Trigonal CuSiAsS from first principles

The starting structure is a guess, made by putting other elements into another crystal's structure, and relaxing or resizing it with learned potentials.

Structure relaxed by r2SCAN in our DFT code. Also run on that structure: the hybrid HSE06 (our DFT code). Relaxed separately: PBEsol (our DFT code) and the machine-learned potential PET-OMAD-S.

Computing times, on virtual CPUs of a shared AMD EPYC server
Method | k-points | One run
r2SCAN (our DFT code) | 8×8×8 | 41 s on 1 CPU
r2SCAN (GPAW) | 8×8×8 | not given
PBEsol (our DFT code) | 8×8×8 | 27 s on 1 CPU
r2SCAN+SOC (our DFT code) | 8×8×8 | 63 s on 1 CPU
v2-sregTM (VASP) | 8×8×8 | not given
HISS (our DFT code) | 4×4×4 | 41 s on 1 CPU
HSE06 (our DFT code) | 4×4×4 | 40 s on 1 CPU
HSE06 (VASP) | 4×4×4 | not given
PET-OMAD-S | n/a | under 1 s on 1 CPU
One run is the wall time to compute the 4-atom cell from scratch, at fixed geometry with those k-points, plus any analysis of its bands, orbitals and charges, which differs between methods. Semilocal runs correct the energies, forces and stresses of HISS (our DFT code), HSE06 (our DFT code) and HSE06 (VASP) for a coarse k-mesh, and a single run's time leaves them out.

The formation energy's elemental references include the S8 molecule. The HSE06 k-mesh is coarse, which can put its gap about 0.1 eV off.

The crystal is trigonal (R3m). Its primitive cell in JSON:
{"lattice_angstrom": [[-3.7743, 0.0, 0.0], [1.8872, -3.2687, 0.0], [1.8872, 1.0896, 6.1658]], "species": ["Si", "S", "Cu", "As"], "fractional": [[0.0332, 0.5166, 0.5497], [0.2608, 0.6304, 0.8912], [0.9979, 0.999, 0.9969], [0.2564, 0.1282, 0.3845]]}

Cu has 1 As at 2.39 and 3 S at 2.27 Å; Si has 3 As at 2.41 and 1 S at 2.11 Å.

Property | r2SCAN | HSE06 | PBEsol | PET-OMAD-S
Band gap (eV) | 0.39 | 1.03 | 0.11 | n/a
Formation energy (eV/atom) | −0.369 | n/a | −0.301 | −0.299
Volume per atom (Å³) | 19.02 | n/a | 18.70 | 18.73
Bulk modulus (GPa) | n/a | n/a | 87 | 82
Harmonic-mean electron mass (m_e) | 0.254 | 0.257 | n/a | n/a
Harmonic-mean hole mass (m_e) | 0.38 | 0.37 | n/a | n/a
Shear modulus (GPa) | n/a | n/a | 42 | 38
Debye temperature from elasticity (K) | n/a | n/a | 388 | 367

In r2SCAN the gap is indirect; the valence edge is mainly Cu d and S p. The hybrid HISS in our DFT code disagrees on the band gap, giving 1.37 eV.

At 0 K, PBEsol finds no imaginary vibration at the zone centre.